Relaxed crystal structures

Ni6GaAl (P4/mmm), relaxed in r2SCAN:
{"group": "P4/mmm", "cell": {"a": 3.532, "c": 7.068}, "sites": [["Ni", "1a", 0, 0, 0], ["Ni", "1b", 0, 0, 0.5], ["Ni", "4i", 0, 0.5, 0.2508], ["Ga", "1c", 0.5, 0.5, 0], ["Al", "1d", 0.5, 0.5, 0.5]]}

Mn2Co4GaAl (P4/mmm), relaxed in r2SCAN:
{"group": "P4/mmm", "cell": {"a": 4.008, "c": 5.673}, "sites": [["Mn", "1a", 0, 0, 0], ["Mn", "1d", 0.5, 0.5, 0.5], ["Ga", "1c", 0.5, 0.5, 0], ["Al", "1b", 0, 0, 0.5], ["Co", "4i", 0, 0.5, 0.2515]]}

Mn2Co4AlSi (P4/mmm), relaxed in r2SCAN:
{"group": "P4/mmm", "cell": {"a": 3.969, "c": 5.635}, "sites": [["Mn", "1a", 0, 0, 0], ["Mn", "1d", 0.5, 0.5, 0.5], ["Si", "1c", 0.5, 0.5, 0], ["Al", "1b", 0, 0, 0.5], ["Co", "4i", 0, 0.5, 0.2412]]}

Fe2Co4AlSi (P4/mmm), relaxed in r2SCAN:
{"group": "P4/mmm", "cell": {"a": 3.977, "c": 5.637}, "sites": [["Fe", "1a", 0, 0, 0], ["Fe", "1d", 0.5, 0.5, 0.5], ["Si", "1c", 0.5, 0.5, 0], ["Al", "1b", 0, 0, 0.5], ["Co", "4i", 0, 0.5, 0.2433]]}

Fe2Co4AlSi (P4/mmm), relaxed in PBE:
{"group": "P4/mmm", "cell": {"a": 4.004, "c": 5.672}, "sites": [["Fe", "1a", 0, 0, 0], ["Fe", "1d", 0.5, 0.5, 0.5], ["Si", "1c", 0.5, 0.5, 0], ["Al", "1b", 0, 0, 0.5], ["Co", "4i", 0, 0.5, 0.2432]]}

MnFeCo4AlSi (P4/mmm), relaxed in r2SCAN:
{"group": "P4/mmm", "cell": {"a": 3.972, "c": 5.628}, "sites": [["Mn", "1a", 0, 0, 0], ["Fe", "1d", 0.5, 0.5, 0.5], ["Si", "1c", 0.5, 0.5, 0], ["Al", "1b", 0, 0, 0.5], ["Co", "4i", 0, 0.5, 0.2469]]}
